Relaxed structures from a DFT study of BH3 adsorbed on α-cristobalite SiO2(101) with 4.9 single silanols per nm²

They can include metastable forms and reference structures, such as a clean host or a free molecule. Learned potentials proposed many of the starting structures, and made any amorphous part.

A slab (BH19O64Si32), relaxed in r2SCAN+rVV10 with the first 40 atoms held:
116
Lattice="12.8567 0 0 -2.0524 12.6918 0 0 0 25" pbc="T T F"
H 7.08 2.814 5
H 3.353 5.987 5
H -0.375 9.16 5
H 8.755 12.333 5
H 1.73 0.184 5.474
H 10.859 3.357 5.474
H 7.132 6.53 5.474
H 3.405 9.703 5.474
O 5.86 1.102 6.332
O 2.133 4.275 6.332
O 11.262 7.448 6.332
O 7.535 10.621 6.332
Si 6.589 2.542 6.355
Si 2.862 5.715 6.355
Si -0.866 8.888 6.355
Si 8.264 12.061 6.355
Si 2.254 0.294 6.843
O 9.267 0.518 6.773
Si 11.383 3.467 6.843
O 5.539 3.691 6.773
Si 7.656 6.64 6.843
O 1.812 6.864 6.773
Si 3.929 9.813 6.843
O 10.941 10.037 6.773
O 0 2.816 6.898
O 9.129 5.989 6.898
O 5.402 9.162 6.898
O 1.675 12.335 6.898
Si 5.232 0.017 7.345
O 2.383 1.84 7.29
Si 1.505 3.19 7.345
O 11.512 5.013 7.29
Si 10.634 6.363 7.345
O 7.785 8.186 7.29
Si 6.907 9.536 7.345
O 4.058 11.358 7.29
O 7.806 2.577 7.414
O 4.078 5.75 7.414
O 0.351 8.923 7.414
O 9.48 12.096 7.414
Si 9.107 1.719 7.853
O 10.408 2.674 7.865
Si 5.379 4.895 7.855
O 6.682 5.848 7.863
Si 1.65 8.066 7.855
O 2.955 9.019 7.863
Si 10.774 11.236 7.85
O -0.775 12.188 7.865
O 5.241 0.632 8.839
O 1.528 3.816 8.832
O 10.659 7.004 8.823
O 6.955 10.187 8.816
O 10.526 10.652 9.332
O 8.919 1.146 9.355
O 5.197 4.352 9.367
O 1.459 7.51 9.361
O 9.237 5.308 10.232
O 5.499 8.483 10.181
Si 6.285 9.896 10.243
Si 4.575 0.384 10.287
O 0.096 2.136 10.255
Si 0.871 3.558 10.28
Si 10 6.737 10.266
O 1.728 11.67 10.276
O 3.602 1.616 10.648
O -0.15 4.763 10.62
O 8.962 7.925 10.611
O 5.246 11.089 10.583
Si 9.412 1.342 10.888
Si 5.675 4.55 10.904
Si 1.931 7.709 10.899
Si 11.045 10.825 10.856
O -0.346 10.177 10.994
O 10.879 0.729 11.125
O 7.148 3.942 11.137
O 3.415 7.112 11.117
O -1.666 12.384 11.247
O 9.504 2.898 11.292
O 5.783 6.112 11.321
O 2.041 9.266 11.318
O 5.761 0.37 11.4
Si 12.434 1.081 11.381
O 2.031 3.581 11.407
Si 8.699 4.294 11.384
O 11.164 6.766 11.387
Si 4.956 7.495 11.355
O 7.423 9.921 11.386
Si 1.155 10.62 11.387
Si 5.048 12.235 11.694
O 8.358 0.53 11.825
Si 3.365 2.749 11.786
O 4.63 3.756 11.844
Si -0.377 5.9 11.755
O 0.9 6.888 11.836
Si 8.741 9.052 11.755
O 10.012 10.045 11.829
O 8.928 4.995 12.837
O 5.17 8.292 12.773
O 1.171 11.311 12.84
O -0.202 1.739 12.851
H 4.959 10.417 13.081
O 4.828 11.382 13.117
H 0.68 1.639 13.233
O 3.036 2.082 13.226
H 9.826 4.936 13.193
O -0.743 5.204 13.18
H 6.038 8.18 13.185
O 8.374 8.345 13.173
H -0.293 4.387 13.416
H 8.753 7.479 13.356
H 1.924 11.225 13.453
H 3.635 1.416 13.58
H 5.586 0.249 14.128
B 3.958 11.852 14.437
H 3.109 10.987 14.537
H 4.726 11.852 15.356

A slab (BH19O64Si32), relaxed in r2SCAN+rVV10 with the first 40 atoms held:
116
Lattice="12.8567 0 0 -2.0524 12.6918 0 0 0 25" pbc="T T F"
H 7.08 2.814 5
H 3.353 5.987 5
H -0.375 9.16 5
H 8.755 12.333 5
H 1.73 0.184 5.474
H 10.859 3.357 5.474
H 7.132 6.53 5.474
H 3.405 9.703 5.474
O 5.86 1.102 6.332
O 2.133 4.275 6.332
O 11.262 7.448 6.332
O 7.535 10.621 6.332
Si 6.589 2.542 6.355
Si 2.862 5.715 6.355
Si -0.866 8.888 6.355
Si 8.264 12.061 6.355
Si 2.254 0.294 6.843
O 9.267 0.518 6.773
Si 11.383 3.467 6.843
O 5.539 3.691 6.773
Si 7.656 6.64 6.843
O 1.812 6.864 6.773
Si 3.929 9.813 6.843
O 10.941 10.037 6.773
O 0 2.816 6.898
O 9.129 5.989 6.898
O 5.402 9.162 6.898
O 1.675 12.335 6.898
Si 5.232 0.017 7.345
O 2.383 1.84 7.29
Si 1.505 3.19 7.345
O 11.512 5.013 7.29
Si 10.634 6.363 7.345
O 7.785 8.186 7.29
Si 6.907 9.536 7.345
O 4.058 11.358 7.29
O 7.806 2.577 7.414
O 4.078 5.75 7.414
O 0.351 8.923 7.414
O 9.48 12.096 7.414
Si 1.651 8.061 7.844
Si 9.106 1.718 7.856
O 10.407 2.674 7.863
Si 5.378 4.892 7.853
O 6.679 5.85 7.862
O 2.948 9.025 7.864
Si 10.783 11.236 7.856
O -0.775 12.196 7.862
O 5.198 0.667 8.827
O 1.508 3.86 8.807
O 10.642 7.016 8.82
O 6.934 10.191 8.816
O 1.471 7.435 9.321
O 8.918 1.149 9.358
O 5.199 4.322 9.353
O 10.648 10.64 9.355
O 5.406 8.601 10.236
Si 6.231 9.993 10.247
Si 4.544 0.524 10.292
O 0.04 2.263 10.271
Si 0.829 3.676 10.253
O 9.164 5.407 10.268
Si 9.959 6.817 10.264
O 1.66 11.82 10.351
O 5.237 11.234 10.536
O 3.567 1.752 10.648
O -0.187 4.897 10.557
O 8.957 8.048 10.575
Si 1.934 7.706 10.846
Si 9.385 1.391 10.895
Si 5.661 4.592 10.886
Si 11.058 10.921 10.901
O 2.054 9.304 11.077
O 10.856 0.799 11.163
O 9.486 2.963 11.236
O 7.119 3.97 11.171
O 5.803 6.173 11.188
O 3.399 7.122 11.16
O -1.684 12.501 11.169
O -0.335 10.32 11.273
O 5.736 0.515 11.383
Si 12.407 1.183 11.385
O 2.001 3.759 11.357
Si 8.668 4.344 11.397
O 11.116 6.857 11.397
Si 4.947 7.526 11.367
O 7.375 10.006 11.391
Si 1.227 10.645 11.361
Si -0.412 5.995 11.73
Si 8.712 9.157 11.734
Si 4.995 12.325 11.709
O 8.33 0.604 11.849
Si 3.303 2.894 11.784
O 0.858 6.998 11.82
O 9.972 10.167 11.83
O 4.586 3.878 11.854
O 5.189 8.184 12.835
O -0.2 1.806 12.862
O 8.916 4.995 12.866
O 1.711 11.084 12.901
O -0.754 5.269 13.144
O 8.356 8.433 13.147
H 2.679 11.115 13.067
O 4.57 11.536 13.082
H 0.706 1.757 13.202
O 2.892 2.279 13.212
H 9.821 4.944 13.203
H 6.092 8.129 13.176
H 5.08 10.76 13.338
H -0.256 4.485 13.395
H 8.832 7.632 13.387
H -0.095 12.329 13.438
H 3.248 1.442 13.566
B 0.885 11.942 14.023
H 3.726 0.125 14.332
H 0.667 11.189 14.929

A slab (BH19O64Si32), relaxed in r2SCAN+rVV10 with the first 40 atoms held:
116
Lattice="12.8567 0 0 -2.0524 12.6918 0 0 0 25" pbc="T T F"
H 7.08 2.814 5
H 3.353 5.987 5
H -0.375 9.16 5
H 8.755 12.333 5
H 1.73 0.184 5.474
H 10.859 3.357 5.474
H 7.132 6.53 5.474
H 3.405 9.703 5.474
O 5.86 1.102 6.332
O 2.133 4.275 6.332
O 11.262 7.448 6.332
O 7.535 10.621 6.332
Si 6.589 2.542 6.355
Si 2.862 5.715 6.355
Si -0.866 8.888 6.355
Si 8.264 12.061 6.355
Si 2.254 0.294 6.843
O 9.267 0.518 6.773
Si 11.383 3.467 6.843
O 5.539 3.691 6.773
Si 7.656 6.64 6.843
O 1.812 6.864 6.773
Si 3.929 9.813 6.843
O 10.941 10.037 6.773
O 0 2.816 6.898
O 9.129 5.989 6.898
O 5.402 9.162 6.898
O 1.675 12.335 6.898
Si 5.232 0.017 7.345
O 2.383 1.84 7.29
Si 1.505 3.19 7.345
O 11.512 5.013 7.29
Si 10.634 6.363 7.345
O 7.785 8.186 7.29
Si 6.907 9.536 7.345
O 4.058 11.358 7.29
O 7.806 2.577 7.414
O 4.078 5.75 7.414
O 0.351 8.923 7.414
O 9.48 12.096 7.414
Si 9.107 1.719 7.853
O 10.408 2.674 7.865
Si 5.379 4.895 7.856
O 6.682 5.848 7.863
Si 1.65 8.066 7.856
O 2.955 9.019 7.863
Si 10.774 11.236 7.85
O -0.775 12.188 7.865
O 5.242 0.632 8.839
O 1.528 3.816 8.832
O 10.659 7.004 8.823
O 6.955 10.186 8.816
O 10.525 10.652 9.333
O 8.919 1.146 9.355
O 5.196 4.352 9.367
O 1.458 7.512 9.361
O 9.237 5.308 10.232
O 5.5 8.481 10.181
Si 6.285 9.895 10.242
Si 4.574 0.382 10.285
O 0.095 2.136 10.255
Si 0.871 3.558 10.28
Si 10 6.737 10.265
O 1.728 11.668 10.27
O 3.6 1.614 10.644
O -0.15 4.764 10.62
O 8.961 7.924 10.611
O 5.245 11.087 10.581
Si 9.41 1.341 10.888
Si 5.673 4.549 10.905
Si 1.93 7.71 10.9
Si 11.044 10.825 10.856
O -0.347 10.178 10.995
O 10.877 0.73 11.127
O 7.147 3.943 11.137
O 3.414 7.114 11.118
O -1.668 12.384 11.248
O 9.503 2.898 11.293
O 5.78 6.11 11.323
O 2.039 9.267 11.32
O 5.758 0.366 11.4
Si 12.432 1.081 11.381
O 2.03 3.58 11.406
Si 8.698 4.294 11.384
O 11.164 6.766 11.387
Si 4.955 7.495 11.356
O 7.423 9.921 11.386
Si 1.155 10.622 11.385
Si 5.046 12.232 11.694
O 8.356 0.529 11.824
Si 3.364 2.746 11.784
O 4.629 3.752 11.843
Si -0.378 5.9 11.755
O 0.899 6.889 11.837
Si 8.74 9.051 11.755
O 10.011 10.045 11.829
O 8.928 4.996 12.836
O 5.17 8.293 12.773
O 1.175 11.321 12.835
O -0.202 1.741 12.851
H 4.956 10.412 13.078
O 4.827 11.378 13.116
H 0.681 1.643 13.23
O 3.033 2.074 13.221
H 9.826 4.938 13.192
O -0.746 5.203 13.179
H 6.04 8.182 13.183
O 8.372 8.343 13.172
H -0.298 4.384 13.413
H 8.748 7.475 13.353
H 1.924 11.229 13.451
H 3.625 1.397 13.567
H 5.593 0.248 14.13
B 3.961 11.849 14.437
H 3.107 10.987 14.535
H 4.729 11.844 15.355
